Relaxed point defects in CuCNS (R3m)

Each is one defect in a periodic cell, named by the atoms that it adds and removes. Nearby atoms may have rearranged, and its site needn't be the most stable one. Unless it was free, the lattice is the bulk crystal's, which may come from another functional.

P in place of one C atom (C11Cu12N12PS12, charge -2, atomic moments summing to 0.7 μB), loosely relaxed in HSE06:
48
Lattice="-7.5766 2.1872 -5.4589 -1.8942 -7.6552 -5.4589 -9.4708 1.0936 5.4589" pbc="T T T"
N -9.663 -5.579 -9.033
S -5.725 -5.445 -6.283
S -7.575 -2.235 -6.284
S -11.349 -2.189 -6.138
S -9.706 -5.599 -6.04
Cu -7.78 -4.49 -5.627
Cu -15.078 -4.372 -5.56
Cu -9.413 -1.103 -5.454
Cu -3.873 -4.35 -5.395
Cu -5.699 -1.183 -5.395
Cu -13.283 -1.104 -5.45
Cu -7.687 2.117 -5.438
Cu -11.495 -4.485 -5.231
N -7.568 -4.367 -3.693
N -15.044 -4.309 -3.631
N -16.937 -1.036 -3.633
N -9.271 -0.961 -3.589
N -11.151 2.287 -3.59
N -3.858 -4.323 -3.484
N -5.67 -1.188 -3.483
N -13.311 -1.123 -3.536
N -11.46 -4.144 -3.379
C -7.566 -4.367 -2.53
C -15.104 -4.331 -2.47
C -16.986 -1.076 -2.472
C -9.127 -0.416 -2.52
P -8.654 1.563 -2.457
C -10.608 2.14 -2.52
C -13.303 -1.12 -2.373
C -3.824 -4.343 -2.322
C -5.672 -1.143 -2.322
C -11.441 -4.235 -2.222
S -7.577 -4.376 -0.881
S -9.401 -1.083 -0.857
S -1.96 -1.131 -0.853
S -11.32 2.236 -0.858
S -13.225 -1.078 -0.733
S -5.679 -1.075 -0.679
S -11.401 -4.39 -0.586
S -15.179 2.158 -0.584
Cu -9.436 -3.221 -0.103
Cu -3.771 0.051 0.006
Cu -10.985 0.219 -0.032
Cu -7.752 -0.048 0.234
N -11.366 -0.001 1.805
N -7.423 -0.197 2.081
C -11.422 -0.032 2.966
C -7.489 -0.139 3.239

P in place of one C atom (C11Cu12N12PS12, charge -3), loosely relaxed in HSE06:
48
Lattice="-7.5766 2.1872 -5.4589 -1.8942 -7.6552 -5.4589 -9.4708 1.0936 5.4589" pbc="T T T"
N -9.522 -5.571 -9.016
S -5.75 -5.428 -6.271
S -7.587 -2.252 -6.27
S -9.746 -5.616 -6.066
S -11.338 -2.181 -6.137
Cu -7.839 -4.517 -5.62
Cu -15.026 -4.382 -5.537
Cu -9.392 -1.085 -5.456
Cu -3.871 -4.371 -5.388
Cu -5.716 -1.176 -5.394
Cu -7.733 2.104 -5.431
Cu -11.565 -4.63 -5.158
N -7.604 -4.386 -3.688
N -11.021 2.347 -3.656
N -15.097 -4.237 -3.616
N -16.914 -1.094 -3.617
N -9.191 -0.946 -3.597
N -3.862 -4.304 -3.478
N -5.652 -1.221 -3.486
N -13.321 -1.13 -3.549
N -11.431 -4.121 -3.36
C -9.037 -0.314 -2.574
C -10.418 2.162 -2.629
C -7.592 -4.375 -2.525
C -15.142 -4.281 -2.455
C -16.975 -1.116 -2.456
P -8.606 1.557 -2.52
C -13.324 -1.135 -2.386
C -3.825 -4.318 -2.316
C -5.66 -1.168 -2.324
C -11.424 -4.211 -2.2
S -7.593 -4.375 -0.88
S -9.445 -1.067 -0.858
S -1.969 -1.116 -0.865
S -11.336 2.21 -0.891
S -13.258 -1.1 -0.75
S -5.695 -1.081 -0.687
S -11.396 -4.392 -0.57
S -15.176 2.16 -0.564
Cu -9.424 -3.166 -0.083
Cu -5.707 -3.3 -0.005
Cu -3.824 0.068 -0.028
Cu -11.042 0.213 -0.019
Cu -7.911 -0.015 0.322
N -11.448 -0.057 1.794
N -7.378 -0.187 2.106
C -11.461 -0.057 2.959
C -7.446 -0.141 3.267

P in place of one C atom (C11Cu12N12PS12, charge +1), loosely relaxed in HSE06:
48
Lattice="-7.5766 2.1872 -5.4589 -1.8942 -7.6552 -5.4589 -9.4708 1.0936 5.4589" pbc="T T T"
N -9.624 -5.321 -9.119
P -8.842 -5.796 -7.916
S -5.657 -5.48 -6.179
S -11.353 -2.213 -6.182
S -7.591 -2.238 -6.193
S -9.574 -5.451 -5.99
Cu -15.18 -4.393 -5.451
Cu -11.501 -4.376 -5.468
Cu -9.467 -1.113 -5.464
Cu -7.608 -4.456 -5.435
Cu -3.791 -4.352 -5.444
Cu -13.248 -1.158 -5.433
Cu -5.743 -1.105 -5.432
N -11.488 -4.318 -3.564
N -9.406 -1.072 -3.552
N -11.36 2.195 -3.585
N -15.054 -4.353 -3.533
N -7.446 -4.317 -3.518
N -3.746 -4.339 -3.535
N -5.654 -1.158 -3.511
N -17.025 -1.084 -3.547
N -13.228 -1.098 -3.529
C -15.087 -4.365 -2.372
C -7.512 -4.356 -2.361
C -3.767 -4.367 -2.378
C -11.412 -4.33 -2.405
C -5.677 -1.16 -2.351
C -17.04 -1.108 -2.387
C -13.26 -1.098 -2.37
C -9.427 -1.085 -2.391
C -11.387 2.185 -2.427
S -11.365 -4.363 -0.762
S -1.938 -1.135 -0.793
S -11.423 2.151 -0.774
S -7.584 -4.39 -0.71
S -5.694 -1.164 -0.699
S -13.292 -1.087 -0.72
S -9.449 -1.094 -0.739
S -15.213 2.186 -0.67
Cu -11.368 -0.032 -0.054
Cu -9.484 -3.28 -0.004
Cu -7.529 0.019 0.047
Cu -3.819 -0.025 -0.038
Cu -0.084 -0.041 -0.037
N -11.336 -0.001 1.857
N -7.562 -0.098 1.974
C -11.375 -0.024 3.015
C -7.598 -0.059 3.132
